Relaxed structures from a DFT study of an O vacancy in a stack of monoclinic HfO2(001) between TiN(111) electrodes

They can include metastable forms and reference structures, such as a clean host or a free molecule. Learned potentials proposed many of the starting structures, and made any amorphous part.

A periodic cell (Hf72N60O143Ti80, net moment 0.4 μB), relaxed in r2SCAN:
355
Lattice="15.3412 0 0 0 10.3626 0 -0.6477 1.15 25.4566" pbc="T T T"
Ti 14.094 2.768 -0.001
Ti 4.837 7.976 0.002
Ti 9.393 0.088 0.132
Ti 0.263 0.208 0.087
Ti 6.432 0.176 0.073
Ti 1.719 2.724 0.076
Ti 4.868 2.709 0.054
Ti 7.945 2.781 0.087
Ti 9.403 5.336 0.109
Ti 0.231 5.406 0.099
Ti 1.728 7.945 0.116
Ti 7.886 7.953 0.064
N 1.836 1.009 1.129
N 4.838 1.011 1.144
N 11.017 1.018 1.13
N 14.058 1.049 1.136
N 0.248 3.618 1.15
N 3.326 3.601 1.118
N 6.388 3.637 1.128
N 12.536 3.649 1.124
N 1.82 6.186 1.111
N 4.838 6.198 1.111
N 11.011 6.2 1.103
N 14.025 6.238 1.134
N 0.216 8.803 1.147
N 12.515 8.823 1.105
N 7.922 1.035 1.22
N 9.48 3.599 1.166
N 7.915 6.209 1.17
N 9.461 8.748 1.179
N 3.313 8.781 1.153
N 6.39 8.778 1.165
Ti 3.318 1.852 2.32
Ti 12.543 1.879 2.291
Ti 1.815 4.484 2.325
Ti 4.849 4.466 2.291
Ti 11.018 4.482 2.311
Ti 14.041 4.479 2.308
Ti 3.317 7.032 2.304
Ti 9.456 7.082 2.345
Ti 12.525 7.052 2.271
Ti 1.803 9.659 2.335
Ti 4.852 9.653 2.329
Ti 11.005 9.661 2.338
Ti 14.039 9.658 2.304
Ti 0.262 1.883 2.379
Ti 6.407 1.897 2.37
Ti 9.443 1.909 2.369
Ti 7.903 4.483 2.361
Ti 6.394 7.042 2.352
Ti 0.238 7.079 2.364
Ti 7.924 9.644 2.387
N 12.521 0.173 3.562
N 1.787 2.732 3.589
N 4.848 2.742 3.574
N 7.93 2.758 3.609
N 11.005 2.761 3.58
N 14.051 2.757 3.564
N 0.251 5.33 3.577
N 3.316 5.33 3.57
N 6.382 5.334 3.579
N 9.467 5.337 3.596
N 12.523 5.357 3.557
N 1.785 7.912 3.588
N 4.851 7.915 3.573
N 7.927 7.919 3.605
N 10.999 7.935 3.58
N 14.041 7.939 3.561
N 0.247 10.508 3.582
N 3.314 10.51 3.58
N 6.384 10.516 3.59
N 9.474 10.519 3.603
Ti 1.773 0.995 4.843
Ti 4.843 0.994 4.816
Ti 7.919 1.033 4.824
Ti 10.997 1.048 4.848
Ti 14.061 1.034 4.807
Ti 0.257 3.626 4.803
Ti 3.307 3.586 4.802
Ti 6.392 3.605 4.817
Ti 12.522 3.61 4.82
Ti 1.769 6.177 4.835
Ti 4.836 6.171 4.801
Ti 7.924 6.219 4.827
Ti 10.992 6.227 4.843
Ti 14.066 6.218 4.803
Ti 0.257 8.806 4.801
Ti 3.306 8.764 4.815
Ti 6.39 8.785 4.824
Ti 12.525 8.79 4.819
Ti 9.453 3.616 4.859
Ti 9.452 8.795 4.866
N 0.252 1.848 6.02
N 3.321 1.852 6.02
N 6.387 1.859 6.008
N 9.476 1.888 6.016
N 12.49 1.931 6.038
N 1.796 4.432 6.023
N 4.836 4.488 5.989
N 7.906 4.465 6.043
N 11 4.491 6.03
N 14.069 4.472 5.998
N 0.252 7.029 6.019
N 3.322 7.032 6.018
N 6.382 7.037 6.007
N 9.479 7.069 6.018
N 12.492 7.111 6.035
N 1.795 9.612 6.026
N 7.907 9.644 6.047
N 4.832 9.667 5.991
N 11 9.671 6.03
N 14.069 9.65 5.999
Ti 1.777 2.705 7.138
Ti 14.073 2.71 7.091
Ti 4.889 2.773 7.06
Ti 6.392 5.291 7.121
Ti 9.443 5.373 7.124
Ti 12.605 5.365 7.071
Ti 1.773 7.882 7.138
Ti 14.075 7.891 7.094
Ti 4.891 7.951 7.062
Ti 6.389 10.471 7.118
Ti 12.605 10.546 7.074
Ti 9.442 10.556 7.124
Ti 7.917 2.69 7.191
Ti 0.249 5.247 7.151
Ti 3.338 5.298 7.171
Ti 7.918 7.866 7.19
Ti 0.245 10.429 7.154
Ti 3.338 10.479 7.175
Ti 10.996 2.835 7.262
Ti 10.996 8.015 7.262
O 13.947 1.061 8.435
O 3.345 3.43 8.383
O 13.945 6.242 8.437
O 3.345 8.609 8.383
O 7.918 0.882 8.545
O 6.258 3.532 8.456
O 7.913 6.066 8.545
O 6.263 8.715 8.454
O 0.428 3.533 8.553
O 0.426 8.714 8.554
O 11.202 2.872 9.287
O 11.202 8.052 9.287
Hf 4.232 1.768 9.634
Hf 4.229 6.948 9.636
Hf 9.522 1.869 9.68
Hf 9.521 7.049 9.681
Hf 2.164 4.518 9.803
Hf 2.163 9.698 9.804
Hf 15.01 2.064 9.864
Hf 7.284 4.513 9.936
Hf 12.242 4.467 9.872
Hf 15.01 7.246 9.865
Hf 12.24 9.647 9.874
Hf 7.284 9.694 9.937
O 5.596 0.486 10.315
O 5.597 5.67 10.317
O 10.65 5.555 10.415
O 10.647 10.733 10.413
O 0.572 5.579 10.466
O 0.569 10.756 10.461
O 13.78 3.401 10.832
O 13.78 8.581 10.835
O 8.74 3.333 10.938
O 8.74 8.514 10.94
O 3.54 3.312 10.969
O 3.538 8.493 10.972
O 3.16 0.713 11.182
O 8.29 0.763 11.232
O 13.499 0.828 11.203
O 3.161 5.893 11.188
O 8.291 5.944 11.235
O 13.502 6.01 11.208
O 0.989 3.198 11.393
O 0.987 8.377 11.401
O 6.308 3.54 11.59
O 6.309 8.722 11.594
O 11.48 3.645 11.852
O 11.479 8.825 11.854
Hf 4.73 4.775 12.13
Hf 14.922 4.771 12.137
Hf 4.726 9.954 12.13
Hf 14.919 9.952 12.135
Hf 9.844 4.803 12.216
Hf 9.842 9.984 12.217
Hf 2.431 2.204 12.542
Hf 2.43 7.383 12.549
Hf 7.568 2.226 12.567
Hf 12.683 2.217 12.563
Hf 7.568 7.408 12.571
Hf 12.682 7.399 12.567
O 5.957 0.998 12.942
O 5.961 6.177 12.947
O 0.887 0.89 13.002
O 11.043 1.069 12.959
O 0.892 6.06 13.017
O 11.047 6.246 12.966
O 4.024 3.309 13.518
O 14.268 3.27 13.498
O 4.025 8.49 13.522
O 14.27 8.451 13.505
O 9.141 3.302 13.566
O 9.142 8.483 13.573
O 3.581 0.667 13.783
O 8.687 0.666 13.82
O 8.692 5.849 13.826
O 13.825 5.803 13.825
O 3.588 5.854 13.79
O 13.822 10.983 13.818
O 1.609 3.034 14.275
O 6.749 3 14.343
O 1.614 8.206 14.285
O 6.75 8.18 14.35
O 11.963 2.876 14.492
O 11.962 8.056 14.494
Hf 0.016 1.74 14.767
Hf 5.129 1.768 14.759
Hf 10.256 1.762 14.803
Hf 0.013 6.927 14.776
Hf 10.258 6.943 14.809
Hf 5.132 6.952 14.768
Hf 13.144 4.349 15.221
Hf 2.896 4.372 15.175
Hf 8.022 4.365 15.201
Hf 2.899 9.548 15.182
Hf 8.021 9.547 15.208
Hf 13.146 9.529 15.222
O 11.448 5.461 15.537
O 11.447 10.637 15.527
O 1.3 5.608 15.624
O 6.377 5.561 15.57
O 1.276 10.742 15.587
O 6.373 10.736 15.565
O 14.715 3.244 16.15
O 4.456 3.258 16.131
O 4.458 8.434 16.141
O 9.59 3.257 16.176
O 9.593 8.435 16.188
O 14.718 8.425 16.166
O 4.015 5.899 16.433
O 9.12 5.905 16.432
O 4.008 11.081 16.407
O 9.119 11.084 16.413
O 14.248 11.084 16.434
O 14.254 5.906 16.451
O 2.1 3.602 16.976
O 7.207 3.593 16.991
O 2.111 8.776 17.024
O 7.216 8.778 17.013
O 12.411 3.702 17.129
O 12.413 8.881 17.129
Hf 0.476 4.804 17.422
Hf 5.579 4.792 17.393
Hf 10.694 4.8 17.414
Hf 0.466 9.98 17.421
Hf 5.566 9.969 17.389
Hf 10.686 9.966 17.402
Hf 3.331 2.206 17.802
Hf 8.461 2.205 17.815
Hf 13.598 2.202 17.835
Hf 3.337 7.369 17.84
Hf 8.47 7.387 17.838
Hf 13.6 7.393 17.866
O 11.874 1.109 18.108
O 11.874 6.309 18.124
O 1.684 1.045 18.176
O 6.827 0.98 18.215
O 6.831 6.17 18.227
O 1.742 6.136 18.299
O -0.192 3.322 18.776
O 4.896 3.315 18.751
O 10.018 3.303 18.777
O -0.176 8.504 18.815
O 4.887 8.495 18.762
O 10.024 8.497 18.806
O 9.56 5.838 19.037
O 4.45 11.04 19.025
O 9.538 11.007 19.002
O 4.468 5.861 19.069
O 14.703 5.853 19.072
O 14.684 11.02 19.064
O 2.532 2.979 19.627
O 7.63 2.977 19.597
O 7.649 8.145 19.647
O 2.568 8.059 19.717
O 12.882 2.815 19.759
O 12.863 8.026 19.787
Hf 11.157 1.714 19.995
Hf 6.024 1.754 20.013
Hf 6.048 6.927 20.044
Hf 11.145 6.921 20.032
Hf 0.887 1.782 20.058
Hf 0.906 6.921 20.12
Hf 8.915 4.345 20.436
Hf 3.752 4.38 20.404
Hf 14.031 4.362 20.448
Hf 3.739 9.568 20.415
Hf 8.888 9.581 20.443
Hf 14.043 9.55 20.488
O 12.337 5.461 20.682
O 12.333 10.611 20.718
O 2.112 10.727 20.766
O 7.304 5.585 20.951
O 7.254 10.759 20.955
O 10.56 3.291 21.317
O 0.212 3.222 21.426
O 5.295 3.229 21.359
O 5.326 8.419 21.361
O 10.465 8.456 21.406
O 0.211 8.397 21.49
O 9.953 11.063 21.545
O 4.878 11.062 21.635
O 4.928 5.83 21.702
O -0.212 5.875 21.687
O 9.963 5.876 21.651
O -0.259 11.044 21.694
O 8.106 3.455 22.157
O 2.951 3.711 22.187
O 8.003 8.707 22.285
O 3.018 8.914 22.286
O 13.281 3.845 22.374
O 13.287 9.068 22.519
Hf 6.444 4.589 22.614
Hf 6.327 9.856 22.646
Hf 1.317 4.773 22.684
Hf 11.535 4.779 22.683
Hf 11.455 9.925 22.701
Hf 1.325 9.954 22.747
Hf 14.024 2.025 22.859
Hf 4.023 2.161 22.933
Hf 9.695 2.297 22.947
Hf 4.104 7.323 22.906
Hf 14.093 7.258 22.915
Hf 9.404 7.448 22.938
O 12.081 1.488 23.1
O 12.182 6.622 23.168
O 2.248 1.29 23.307
O 2.467 6.303 23.279
O 5.661 3.127 24.063
O 7.349 5.632 24.146
O 5.712 8.319 24.077
O -0.194 3.019 24.231
O 4.499 10.825 24.237
O 7.239 10.79 24.229
O 10.108 10.926 24.233
O 8.714 2.964 24.535
Ti 2.665 1.208 25.345
Ti 11.911 1.303 25.256
Ti 2.644 6.428 25.331
Ti 11.912 6.499 25.269
Ti 10.377 3.901 25.419
Ti 5.766 6.53 25.445
Ti 10.331 9.106 25.407
Ti 13.418 9.132 25.4

A periodic cell (Hf72N60O143Ti80, net moment 1.6 μB), relaxed in HSE06:
355
Lattice="15.3412 0 0 0 10.3626 0 -0.6477 1.15 25.4566" pbc="T T T"
Ti 6.41 5.391 0.036
Ti 4.8 7.994 0.029
Ti 14.051 7.983 0.008
Ti 0.242 0.219 0.136
Ti 6.418 0.184 0.109
Ti 1.692 2.724 0.109
Ti 4.847 2.71 0.103
Ti 7.943 2.767 0.12
Ti 14.072 2.773 0.055
Ti 9.379 5.339 0.14
Ti 0.209 5.415 0.117
Ti 7.849 7.967 0.107
Ti 9.378 0.104 0.166
Ti 1.714 7.948 0.16
N 11.004 1.022 1.146
N 3.306 3.595 1.138
N 1.799 6.196 1.149
N 4.823 6.2 1.138
N 10.995 6.199 1.122
N 12.502 8.83 1.14
N 1.824 1.02 1.159
N 4.814 1.023 1.18
N 7.903 1.026 1.244
N 14.044 1.051 1.173
N 0.238 3.618 1.183
N 6.381 3.644 1.15
N 9.476 3.605 1.185
N 12.52 3.658 1.158
N 7.902 6.214 1.192
N 14.007 6.241 1.176
N 0.2 8.802 1.185
N 3.291 8.79 1.181
N 6.372 8.775 1.195
N 9.446 8.759 1.194
Ti 3.285 1.849 2.338
Ti 9.418 1.917 2.347
Ti 12.53 1.883 2.291
Ti 1.818 4.488 2.308
Ti 4.808 4.458 2.296
Ti 11.011 4.479 2.322
Ti 14.028 4.486 2.328
Ti 3.307 7.045 2.31
Ti 9.43 7.081 2.327
Ti 12.495 7.054 2.268
Ti 1.788 9.659 2.33
Ti 4.835 9.656 2.318
Ti 10.998 9.661 2.345
Ti 14.025 9.666 2.328
Ti 0.252 1.88 2.404
Ti 6.415 1.9 2.384
Ti 7.876 4.501 2.379
Ti 6.388 7.034 2.355
Ti 0.215 7.085 2.398
Ti 7.912 9.663 2.411
N 6.365 0.162 3.598
N 9.46 0.164 3.607
N 12.502 0.179 3.568
N 1.773 2.741 3.6
N 4.832 2.744 3.578
N 7.916 2.765 3.616
N 10.995 2.767 3.58
N 14.031 2.767 3.575
N 0.237 5.333 3.575
N 3.299 5.332 3.576
N 6.365 5.341 3.584
N 9.45 5.344 3.599
N 12.504 5.364 3.561
N 1.768 7.917 3.6
N 4.832 7.914 3.578
N 7.914 7.924 3.607
N 10.987 7.938 3.578
N 14.023 7.947 3.57
N 0.23 10.512 3.589
N 3.296 10.514 3.59
Ti 1.74 0.958 4.849
Ti 4.855 0.969 4.813
Ti 7.918 1.068 4.832
Ti 10.978 1.056 4.837
Ti 14.021 1.062 4.833
Ti 3.286 3.582 4.82
Ti 6.351 3.62 4.829
Ti 12.528 3.597 4.831
Ti 0.262 3.666 4.792
Ti 1.744 6.138 4.83
Ti 4.845 6.144 4.794
Ti 10.978 6.234 4.835
Ti 14.027 6.242 4.823
Ti 7.929 6.259 4.841
Ti 0.263 8.845 4.803
Ti 3.279 8.762 4.827
Ti 6.35 8.799 4.826
Ti 12.537 8.776 4.825
Ti 9.426 3.607 4.852
Ti 9.431 8.785 4.867
N 0.242 1.849 6.014
N 3.31 1.855 6.017
N 6.368 1.863 5.996
N 9.484 1.899 5.985
N 12.449 1.938 6.027
N 1.793 4.439 6.005
N 4.796 4.492 5.969
N 7.883 4.468 6.027
N 10.987 4.501 6.006
N 14.059 4.476 5.978
N 0.244 7.028 6.012
N 3.312 7.037 6.012
N 6.363 7.04 5.992
N 9.493 7.078 5.992
N 12.454 7.116 6.023
N 1.795 9.619 6.011
N 7.884 9.647 6.03
N 4.791 9.668 5.971
N 10.988 9.682 6.006
N 14.058 9.655 5.982
Ti 4.905 2.802 7.046
Ti 4.912 7.978 7.044
Ti 1.737 2.743 7.104
Ti 14.051 2.706 7.076
Ti 0.245 5.206 7.128
Ti 3.323 5.304 7.131
Ti 6.36 5.264 7.096
Ti 9.42 5.398 7.086
Ti 12.617 5.383 7.052
Ti 1.738 7.918 7.105
Ti 14.046 7.883 7.077
Ti 0.244 10.386 7.131
Ti 6.358 10.446 7.093
Ti 3.323 10.485 7.134
Ti 9.418 10.584 7.086
Ti 12.613 10.565 7.056
Ti 7.922 2.662 7.155
Ti 10.982 2.849 7.222
Ti 7.92 7.84 7.151
Ti 10.981 8.028 7.22
O 13.936 1.073 8.41
O 3.32 3.401 8.366
O 6.253 3.535 8.433
O 13.937 6.254 8.412
O 3.323 8.58 8.364
O 6.257 8.718 8.429
O 7.911 0.881 8.529
O 0.411 3.531 8.54
O 7.905 6.065 8.527
O 0.412 8.712 8.542
O 11.197 2.877 9.238
O 11.194 8.056 9.238
Hf 4.243 1.752 9.616
Hf 9.538 1.852 9.65
Hf 4.24 6.931 9.616
Hf 9.536 7.031 9.649
Hf 15.014 2.049 9.844
Hf 2.18 4.509 9.791
Hf 15.014 7.231 9.845
Hf 2.18 9.689 9.791
Hf 12.239 4.446 9.856
Hf 7.296 4.506 9.905
Hf 12.237 9.624 9.857
Hf 7.297 9.686 9.905
O 5.61 0.482 10.304
O 5.61 5.665 10.306
O 10.692 5.579 10.431
O 10.689 10.756 10.428
O 0.597 5.58 10.457
O 0.595 10.757 10.453
O 13.793 3.401 10.815
O 13.792 8.581 10.818
O 8.747 3.321 10.912
O 8.746 8.501 10.913
O 3.553 3.297 10.954
O 3.551 8.478 10.955
O 3.181 0.699 11.173
O 8.313 0.748 11.214
O 13.535 0.831 11.195
O 3.183 5.88 11.178
O 8.314 5.93 11.216
O 13.537 6.012 11.199
O 1.006 3.196 11.376
O 1.004 8.375 11.382
O 6.326 3.537 11.57
O 6.326 8.719 11.574
O 11.477 3.609 11.808
O 11.476 8.789 11.81
Hf 4.751 4.764 12.118
Hf 14.942 4.762 12.124
Hf 4.747 9.943 12.117
Hf 14.939 9.944 12.123
Hf 9.862 4.793 12.2
Hf 9.859 9.973 12.201
Hf 2.444 2.192 12.535
Hf 7.58 2.217 12.55
Hf 2.443 7.371 12.541
Hf 12.692 2.207 12.556
Hf 7.58 7.399 12.554
Hf 12.692 7.387 12.56
O 5.971 0.991 12.936
O 5.975 6.171 12.941
O 0.902 0.885 13
O 11.072 1.036 12.973
O 0.907 6.056 13.013
O 11.076 6.213 12.98
O 4.031 3.305 13.507
O 9.146 3.295 13.55
O 14.274 3.264 13.485
O 14.276 8.446 13.492
O 4.031 8.486 13.511
O 9.147 8.476 13.555
O 3.603 0.664 13.78
O 8.709 0.66 13.81
O 8.713 5.843 13.815
O 13.847 5.799 13.82
O 3.608 5.851 13.786
O 13.845 10.979 13.813
O 1.623 3.031 14.262
O 6.761 2.998 14.325
O 1.627 8.204 14.271
O 6.763 8.178 14.331
O 11.96 2.897 14.459
O 11.959 8.076 14.46
Hf 0.032 1.741 14.761
Hf 5.146 1.767 14.753
Hf 10.27 1.761 14.794
Hf 0.031 6.925 14.77
Hf 10.272 6.942 14.8
Hf 5.148 6.952 14.762
Hf 13.153 4.349 15.218
Hf 2.907 4.371 15.174
Hf 8.03 4.363 15.195
Hf 2.909 9.547 15.181
Hf 8.029 9.545 15.201
Hf 13.155 9.528 15.218
O 11.472 10.657 15.543
O 11.473 5.482 15.554
O 1.315 5.606 15.625
O 6.391 5.56 15.572
O 1.294 10.748 15.593
O 6.387 10.736 15.568
O 14.719 3.243 16.144
O 4.464 3.255 16.127
O 4.466 8.433 16.136
O 9.593 3.256 16.168
O 9.595 8.434 16.178
O 14.723 8.423 16.157
O 4.034 5.897 16.436
O 9.138 5.903 16.43
O 4.028 11.078 16.413
O 9.137 11.083 16.411
O 14.27 11.08 16.436
O 14.276 5.903 16.452
O 2.113 3.598 16.971
O 7.216 3.589 16.982
O 2.122 8.773 17.013
O 7.225 8.773 17.003
O 12.408 3.679 17.102
O 12.41 8.857 17.102
Hf 0.495 4.805 17.426
Hf 5.593 4.788 17.394
Hf 10.707 4.798 17.411
Hf 0.485 9.982 17.422
Hf 5.581 9.966 17.392
Hf 10.702 9.967 17.397
Hf 3.342 2.204 17.81
Hf 8.467 2.202 17.818
Hf 13.607 2.203 17.838
Hf 3.348 7.371 17.846
Hf 8.477 7.383 17.838
Hf 13.611 7.394 17.866
O 11.899 1.089 18.129
O 11.901 6.283 18.148
O 1.705 1.037 18.197
O 6.837 0.98 18.226
O 6.842 6.166 18.237
O 1.755 6.142 18.306
O -0.185 3.326 18.776
O 4.903 3.317 18.758
O 10.019 3.305 18.777
O -0.175 8.512 18.809
O 4.892 8.499 18.768
O 10.026 8.497 18.8
O 9.579 5.839 19.04
O 4.469 11.043 19.047
O 9.56 11.01 19.005
O 4.484 5.863 19.081
O 14.724 5.861 19.081
O 14.706 11.032 19.075
O 2.542 2.988 19.626
O 7.641 2.976 19.6
O 7.66 8.144 19.645
O 12.874 2.854 19.732
O 2.571 8.081 19.708
O 12.861 8.056 19.761
Hf 11.168 1.725 20
Hf 6.04 1.755 20.029
Hf 11.164 6.923 20.034
Hf 0.901 1.791 20.071
Hf 0.919 6.933 20.127
Hf 6.063 6.927 20.053
Hf 3.756 4.385 20.42
Hf 8.925 4.351 20.448
Hf 3.746 9.575 20.436
Hf 8.912 9.578 20.442
Hf 14.041 4.369 20.458
Hf 14.047 9.561 20.497
O 12.374 5.504 20.73
O 2.128 10.744 20.801
O 12.364 10.661 20.753
O 7.309 5.579 20.967
O 7.272 10.749 20.958
O 10.561 3.293 21.331
O 0.221 3.238 21.432
O 5.294 3.224 21.377
O 5.331 8.413 21.375
O 10.486 8.463 21.4
O 0.21 8.406 21.49
O 9.968 11.065 21.557
O 4.944 5.829 21.729
O -0.201 5.888 21.71
O 9.981 5.88 21.655
O -0.251 11.053 21.723
O 4.907 11.052 21.679
O 8.11 3.456 22.164
O 2.951 3.702 22.193
O 8.04 8.689 22.279
O 3.016 8.905 22.291
O 13.277 3.818 22.357
O 13.275 9.047 22.48
Hf 6.453 4.574 22.627
Hf 6.375 9.83 22.641
Hf 1.329 4.786 22.687
Hf 11.553 4.778 22.71
Hf 11.464 9.933 22.721
Hf 1.331 9.953 22.767
Hf 14.014 2.021 22.902
Hf 4.106 7.326 22.933
Hf 14.073 7.263 22.947
Hf 4.014 2.157 22.97
Hf 9.702 2.302 22.972
Hf 9.463 7.456 22.959
O 12.072 1.484 23.146
O 12.147 6.638 23.204
O 2.243 1.284 23.339
O 2.478 6.303 23.32
O 5.639 3.136 24.09
O 5.698 8.335 24.097
O 7.295 5.609 24.196
O -0.214 3.02 24.272
O 7.208 10.776 24.256
O 4.455 10.857 24.318
O 10.086 10.943 24.263
O 8.696 2.964 24.55
Ti 11.898 1.304 25.292
Ti 2.629 6.436 25.348
Ti 11.912 6.499 25.305
Ti 2.636 1.207 25.378
Ti 10.382 3.903 25.429
Ti 10.326 9.121 25.421
